Relaxed structures from a DFT study of these cases:
- interstitial F in W (Pm-3n)
- a neutral W vacancy in W (Pm-3n); the lowest of the inequivalent W sites
- F trapped at a vacancy in W (Pm-3n); the lowest of the inequivalent W sites
- F migration by the interstitial mechanism in W (Pm-3n)

They can include metastable forms, forms that only their symmetry keeps from distorting, and reference structures, such as a clean host or a free molecule. Many lattices were held, and may come from another functional. Learned potentials proposed many of the starting structures, and made any amorphous part.

A perfect crystal (W), loosely relaxed in PBEsol with the lattice free:
{"group": "Pm-3n", "cell": {"a": 5.037}, "sites": [["W", "2a", 0, 0, 0], ["W", "6c", 0, 0.5, 0.25]]}

A perfect crystal (W), loosely relaxed in RPBE with the lattice free:
{"group": "Pm-3n", "cell": {"a": 5.103}, "sites": [["W", "2a", 0, 0, 0], ["W", "6c", 0, 0.5, 0.25]]}

A perfect crystal (W), loosely relaxed in r2SCAN+rVV10 with the lattice free:
{"group": "Pm-3n", "cell": {"a": 5.052}, "sites": [["W", "2a", 0, 0, 0], ["W", "6c", 0, 0.5, 0.25]]}

A perfect crystal (W), loosely relaxed in r2SCAN with the lattice free:
{"group": "Pm-3n", "cell": {"a": 5.061}, "sites": [["W", "2a", 0, 0, 0], ["W", "6c", 0, 0.5, 0.25]]}

A supercell (1 F and 128 W atoms), relaxed in r2SCAN:
129
Lattice="10.1211 0 10.1211 0 10.1211 10.1211 -10.1211 0 10.1211" pbc="T T T"
F 1.269 1.265 3.794
W -0.204 2.735 3.795
W -5.061 0 5.062
W -2.546 1.27 5.064
W 2.735 1.268 5.267
W -0.018 2.545 6.346
W -6.319 0 7.584
W -3.793 0.001 7.591
W -1.26 0.001 7.578
W 6.34 0 7.604
W -2.537 2.531 7.587
W 2.547 2.543 7.625
W -1.269 5.061 7.592
W 1.264 5.065 7.594
W -0.001 7.579 8.842
W -5.063 2.53 8.859
W 0.001 2.523 8.861
W 5.072 2.531 8.87
W -5.064 0 10.114
W 0 0 10.12
W -7.589 1.263 10.104
W -2.534 1.266 10.119
W 2.531 1.257 10.135
W 7.587 1.267 10.119
W -2.535 3.791 10.12
W 2.529 3.783 10.125
W -0.004 5.046 10.117
W -5.061 5.06 10.121
W -2.534 6.321 10.119
W 2.531 6.313 10.11
W -5.073 2.531 11.39
W -0.001 2.526 11.39
W 5.057 2.53 11.398
W -0.011 7.547 11.368
W 1.264 9.917 12.445
W 1.264 -0.001 12.647
W -7.579 2.543 12.642
W 7.556 2.548 12.639
W 2.542 7.557 12.635
W -1.287 10.102 12.635
W -3.79 0.008 12.655
W -1.26 0.004 12.65
W 3.791 -0.001 12.657
W 6.319 0.004 12.658
W -2.53 2.531 12.65
W 2.526 2.527 12.655
W 1.256 5.046 12.651
W -6.33 5.05 12.653
W -3.799 5.06 12.652
W -1.27 5.055 12.651
W 3.785 5.057 12.653
W 6.311 5.073 12.651
W -2.528 7.584 12.652
W -5.045 2.533 13.92
W -0.004 2.534 13.916
W 5.045 2.531 13.926
W -5.059 7.59 13.916
W -0.003 7.575 13.912
W 5.064 7.588 13.916
W 0.004 0.004 15.178
W -2.515 1.275 15.182
W 2.532 1.267 15.186
W -7.571 3.817 15.199
W -2.524 3.801 15.181
W 2.526 3.791 15.182
W 7.547 3.812 15.192
W -5.053 5.058 15.181
W 0 5.061 15.182
W 5.046 5.065 15.185
W -7.593 6.334 15.175
W -2.529 6.33 15.18
W 2.524 6.322 15.181
W 7.579 6.341 15.182
W 2.545 8.832 15.197
W -2.519 8.86 15.181
W -0.01 10.111 15.192
W 0.005 2.532 16.442
W -5.057 7.591 16.443
W 0 7.604 16.442
W -5.016 2.542 16.465
W 5.055 2.531 16.453
W 5.062 7.591 16.45
W -1.252 0.002 17.708
W 1.274 -0.001 17.696
W -2.516 2.535 17.716
W 2.531 2.531 17.712
W -6.321 5.063 17.714
W -3.791 5.064 17.713
W -1.26 5.066 17.711
W 1.264 5.064 17.714
W 3.792 5.062 17.716
W 6.32 5.063 17.716
W -7.588 7.587 17.698
W -2.53 7.592 17.711
W 2.531 7.595 17.718
W 7.591 7.591 17.713
W 1.268 10.12 17.725
W 3.814 10.11 17.755
W 0.007 2.529 18.972
W -5.057 7.59 18.972
W 0.001 7.594 18.974
W 5.062 7.587 18.983
W -2.531 3.8 20.241
W -5.06 5.061 20.241
W 0 5.069 20.245
W -2.533 6.332 20.238
W 2.529 6.323 20.244
W -7.58 8.838 20.197
W 2.531 8.85 20.247
W -2.531 8.86 20.238
W 7.589 8.852 20.241
W 2.53 3.79 20.256
W 5.064 10.118 20.256
W -0.014 2.55 21.485
W -5.06 7.589 21.504
W 0 7.598 21.5
W 5.061 7.587 21.511
W -1.282 5.105 22.761
W 1.261 5.078 22.77
W -2.534 7.606 22.768
W 2.531 7.592 22.771
W -6.302 10.106 22.754
W 0 7.607 24.028
W -0.017 5.096 25.314
W -2.526 8.867 25.301
W 2.531 8.861 25.296
W -5.026 10.11 25.319
W 0.001 7.595 26.556
W -0.013 10.105 30.329

A supercell (1 F and 128 W atoms), relaxed in r2SCAN:
129
Lattice="10.1211 0 10.1211 0 10.1211 10.1211 -10.1211 0 10.1211" pbc="T T T"
W -1.263 0 2.528
W -0.039 2.531 3.794
W -2.552 1.268 5.059
W 2.334 1.173 5.199
W -0.061 2.53 6.346
W -2.547 2.531 7.589
W 2.518 2.531 7.615
W -1.274 5.064 7.597
W 1.256 5.069 7.617
W -5.066 2.531 8.857
W -0.007 2.531 8.861
W 5.057 2.531 8.863
W -0.003 7.592 8.862
W 5.064 -0.001 10.121
W -7.595 1.26 10.09
W -2.526 1.263 10.107
W 2.537 1.266 10.123
W 7.59 1.266 10.119
W -2.526 3.799 10.106
W 2.537 3.795 10.122
W -5.054 5.063 10.116
W 0.004 5.063 10.126
W -2.527 6.33 10.118
W 2.536 6.326 10.124
W 0 10.119 10.12
W -5.047 2.53 11.379
W 0.024 2.531 11.391
W 5.061 2.531 11.392
W -0.001 7.593 11.39
W -7.67 2.531 12.475
W -2.432 2.531 12.602
W -6.308 5.1 12.624
W -3.777 5.077 12.647
W -1.248 5.071 12.65
W -2.53 7.594 12.65
W 1.269 10.113 12.65
W 3.805 -0.001 12.65
W 2.545 2.531 12.651
W 7.58 2.531 12.651
W 1.278 5.064 12.651
W 3.805 5.062 12.65
W 6.328 5.065 12.652
W 2.528 7.586 12.654
W -4.671 2.533 13.925
W 0.04 2.531 13.924
W 5.064 2.531 13.917
W -5.065 7.59 13.919
W 0 7.591 13.921
W 5.056 7.593 13.919
F -6.705 2.529 14.25
W -5.058 0.005 15.183
W -2.463 1.256 15.181
W 2.541 1.27 15.179
W -2.463 3.805 15.181
W 2.541 3.792 15.18
W 7.569 3.794 15.18
W -5.058 5.057 15.183
W 0.018 5.066 15.182
W 5.057 5.064 15.183
W 10.078 5.075 15.193
W -2.527 6.329 15.179
W 2.533 6.316 15.183
W 7.579 6.327 15.181
W -7.597 6.354 15.198
W 2.525 8.829 15.198
W -2.542 8.855 15.181
W -5.064 10.119 15.183
W -0.043 10.107 15.194
W -7.785 3.89 15.317
W 0.019 2.531 16.449
W 5.056 2.531 16.445
W -5.07 7.585 16.449
W 5.052 7.598 16.449
W -4.974 2.53 16.483
W -0.004 7.587 16.452
W -1.259 0 17.711
W 1.266 0 17.712
W -2.513 2.531 17.709
W 2.533 2.531 17.697
W -6.322 5.065 17.716
W -3.791 5.067 17.704
W -1.259 5.061 17.711
W 1.266 5.061 17.712
W 3.797 5.064 17.712
W 6.319 5.066 17.71
W -7.594 7.593 17.717
W -2.534 7.587 17.711
W 2.527 7.59 17.717
W 7.587 7.595 17.711
W -6.324 10.119 17.712
W -3.802 10.117 17.711
W -1.274 10.118 17.718
W 1.256 10.113 17.739
W 3.799 10.118 17.716
W 6.33 10.115 17.705
W 0.001 2.531 18.971
W -5.061 7.586 18.979
W -0.003 7.59 18.983
W 5.06 7.596 18.979
W -2.531 3.795 20.24
W 2.526 3.801 20.211
W -5.057 5.062 20.242
W 0 5.064 20.241
W -2.531 6.327 20.242
W 2.531 6.331 20.238
W -7.59 8.851 20.238
W -2.527 8.852 20.24
W 2.536 8.856 20.245
W 7.59 8.856 20.242
W -5.054 10.12 20.237
W 0.003 10.119 20.248
W -0.015 2.531 21.5
W -5.061 7.59 21.509
W -0.001 7.59 21.511
W 5.06 7.592 21.509
W -6.309 10.083 22.744
W -1.263 5.061 22.77
W 1.269 5.071 22.77
W -2.531 7.589 22.771
W 2.528 7.597 22.775
W -3.777 10.106 22.769
W -1.248 10.112 22.772
W 1.278 10.119 22.773
W 6.328 10.118 22.774
W 0 7.592 24.042
W -2.527 8.854 25.301
W 2.533 8.867 25.304
W 0.017 10.117 25.303
W -0.004 7.596 26.573

A supercell (127 W atoms), relaxed in r2SCAN:
127
Lattice="10.1211 0 10.1211 0 10.1211 10.1211 -10.1211 0 10.1211" pbc="T T T"
W -1.258 0.016 2.523
W 1.271 0.005 2.523
W 0.02 2.538 3.801
W 2.546 1.276 5.047
W -5.045 0.01 5.06
W 0.015 0.01 5.057
W -2.515 1.278 5.058
W 0.018 2.541 6.328
W -6.3 0.005 7.594
W -3.771 0.016 7.593
W -1.244 0.013 7.591
W 1.283 0.007 7.588
W 3.809 0.008 7.588
W 6.336 0.013 7.59
W -2.515 2.545 7.588
W 2.546 2.547 7.59
W -1.248 5.078 7.589
W 1.281 5.082 7.594
W -5.049 2.548 8.846
W 0.015 2.547 8.857
W 5.077 2.547 8.857
W 0.019 7.624 8.853
W 0.018 0.008 10.119
W 5.074 0.008 10.119
W -10.051 0.055 10.119
W -5.1 0.055 10.119
W -2.525 1.28 10.119
W 2.546 1.278 10.119
W 7.617 1.28 10.119
W -2.513 3.811 10.119
W 2.546 3.845 10.119
W -5.044 5.062 10.119
W 0.023 5.09 10.119
W -2.511 6.343 10.119
W 2.546 6.43 10.119
W -5.049 2.548 11.391
W 0.015 2.547 11.381
W 5.077 2.547 11.381
W 0.019 7.624 11.385
W -6.301 0.005 12.644
W -3.771 0.016 12.644
W -1.244 0.013 12.647
W 6.336 0.013 12.647
W -7.575 2.499 12.593
W -2.516 2.545 12.649
W 2.546 2.547 12.648
W 7.607 2.545 12.649
W -6.308 5.051 12.647
W -1.248 5.078 12.648
W 1.281 5.082 12.644
W 3.811 5.082 12.644
W 6.339 5.079 12.648
W -2.515 7.605 12.647
W 1.283 0.007 12.65
W 3.809 0.007 12.65
W -3.779 5.072 12.65
W 2.546 7.614 12.65
W -5.05 2.538 13.922
W 0.018 2.542 13.91
W 5.074 2.542 13.91
W -5.047 7.597 13.913
W 0.014 7.603 13.915
W 5.077 7.603 13.915
W -5.045 0.01 15.178
W 0.016 0.01 15.181
W -2.515 1.278 15.179
W 2.546 1.276 15.191
W -7.575 3.807 15.174
W -2.514 3.807 15.18
W 2.546 3.807 15.185
W 7.607 3.807 15.179
W -10.103 5.07 15.179
W -5.047 5.07 15.179
W 0.018 5.07 15.18
W 5.074 5.07 15.18
W -7.575 6.334 15.175
W -2.515 6.338 15.179
W 2.546 6.334 15.184
W 7.606 6.338 15.179
W -2.515 8.868 15.179
W 2.546 8.865 15.181
W -5.047 2.542 16.449
W 0.02 2.538 16.437
W 5.072 2.538 16.437
W -5.044 7.603 16.444
W 0.018 7.597 16.446
W 5.074 7.597 16.446
W -1.258 0.016 17.714
W 1.272 0.006 17.715
W -2.514 2.545 17.709
W -6.31 5.082 17.715
W -3.782 5.079 17.71
W -1.25 5.072 17.709
W 1.279 5.051 17.712
W 3.813 5.051 17.712
W 6.342 5.072 17.709
W -7.575 7.614 17.709
W -2.514 7.605 17.712
W 2.546 7.586 17.718
W 7.606 7.605 17.712
W 2.546 2.499 17.766
W 0.02 2.547 18.968
W -5.049 7.624 18.974
W 0.021 7.593 18.976
W 5.071 7.593 18.976
W 2.546 3.652 20.24
W -2.517 3.811 20.24
W -5.053 5.09 20.24
W 0.014 5.062 20.24
W 2.546 6.247 20.24
W -2.519 6.343 20.24
W 2.546 8.833 20.24
W -2.521 8.869 20.24
W 7.613 8.869 20.24
W -7.575 9.028 20.24
W 0.02 2.548 21.513
W -5.049 7.624 21.506
W 0.021 7.593 21.504
W 5.071 7.593 21.504
W -1.25 5.072 22.771
W 1.279 5.051 22.768
W -2.515 7.605 22.768
W 2.546 7.586 22.762
W 0.018 7.597 24.034
W -2.514 8.868 25.3
W 2.546 8.865 25.299
W 0.015 7.603 26.565

A supercell (1 F and 127 W atoms), relaxed in r2SCAN:
128
Lattice="10.1211 0 10.1211 0 10.1211 10.1211 -10.1211 0 10.1211" pbc="T T T"
W -1.2 0.12 2.44
W -0.005 2.588 3.812
W -5.045 0.004 5.06
W 0.042 0.043 5.058
W 5.068 0.004 5.071
W -2.507 1.275 5.056
W 2.556 1.278 5.083
W 0.006 2.528 6.343
W -6.324 0.001 7.596
W -3.794 0 7.588
W -1.271 0.008 7.597
W 1.26 0.007 7.585
W 3.802 0.011 7.611
W 6.332 0 7.601
W -2.531 2.531 7.593
W 2.535 2.536 7.599
W -1.263 5.062 7.589
W 1.268 5.063 7.59
W 0.002 7.593 8.829
W -5.065 2.531 8.858
W -0.002 2.528 8.866
W 5.068 2.534 8.859
W -10.085 0.001 10.142
W -5.076 0.002 10.124
W -0.007 0.001 10.126
W 5.072 0.004 10.132
W -7.592 1.275 10.142
W -2.545 1.268 10.128
W 2.529 1.265 10.126
W 7.608 1.272 10.121
W -2.541 3.794 10.124
W 2.528 3.791 10.126
W -0.007 5.049 10.118
W -5.064 5.061 10.127
W -2.539 6.327 10.12
W 2.531 6.313 10.119
W -0.016 7.526 11.328
W -5.084 2.525 11.39
W -0.007 2.529 11.394
W 5.065 2.53 11.387
W 6.362 0.002 12.642
W 7.593 2.55 12.648
W -2.514 7.601 12.644
W 2.528 7.609 12.646
W -3.889 0.002 12.651
W -1.309 0.003 12.651
W 1.25 0.001 12.655
W 3.806 0.001 12.661
W -7.631 2.488 12.663
W -2.55 2.522 12.652
W 2.533 2.525 12.655
W -6.323 5.059 12.652
W -3.798 5.06 12.654
W -1.269 5.05 12.656
W 1.266 5.054 12.654
W 3.798 5.065 12.652
W 6.324 5.07 12.653
F 0.667 9.568 13.235
W -5.079 2.53 13.922
W -0.005 2.53 13.917
W 5.068 2.529 13.915
W -0.01 7.513 13.905
W -5.046 7.6 13.918
W 5.057 7.592 13.922
W -0.002 0.004 15.18
W -2.535 1.27 15.178
W 2.536 1.266 15.189
W -7.592 3.807 15.182
W -2.532 3.8 15.18
W 2.532 3.791 15.182
W 7.591 3.802 15.183
W -5.06 5.066 15.179
W 0.005 5.052 15.188
W 5.064 5.061 15.183
W -7.585 6.336 15.179
W -2.527 6.335 15.176
W 2.54 6.316 15.184
W 7.59 6.333 15.18
W -2.504 8.863 15.169
W 2.611 8.841 15.254
W 0.003 2.529 16.445
W 5.066 2.531 16.447
W -5.05 7.597 16.448
W 0.02 7.603 16.433
W -5.055 2.537 16.451
W 5.076 7.588 16.455
W -1.263 0.005 17.714
W 1.268 0.002 17.722
W -2.526 2.535 17.711
W 2.533 2.533 17.719
W -6.32 5.065 17.711
W -3.792 5.068 17.709
W -1.261 5.067 17.708
W 1.268 5.065 17.717
W 3.8 5.061 17.715
W 6.329 5.062 17.714
W -7.586 7.593 17.714
W -2.522 7.598 17.705
W 2.538 7.592 17.724
W 7.597 7.595 17.712
W 0.005 2.534 18.973
W -5.06 7.594 18.979
W 0.001 7.601 18.97
W 5.069 7.596 18.983
W -2.528 3.803 20.239
W 2.528 3.807 20.249
W -5.06 5.065 20.243
W -0.002 5.07 20.241
W -2.535 6.334 20.24
W 2.53 6.335 20.246
W -2.541 8.86 20.243
W 7.608 8.857 20.24
W -7.59 8.844 20.26
W 2.533 8.862 20.251
W 0.005 2.554 21.505
W -5.078 7.596 21.511
W -0.005 7.596 21.502
W 5.072 7.598 21.512
W -1.264 5.08 22.77
W 1.268 5.063 22.771
W -2.543 7.605 22.77
W 2.535 7.596 22.775
W -6.48 10.114 22.794
W 0 7.598 24.025
W 0.001 5.075 25.305
W -2.531 8.86 25.296
W 2.539 8.861 25.308
W 0.007 7.599 26.552
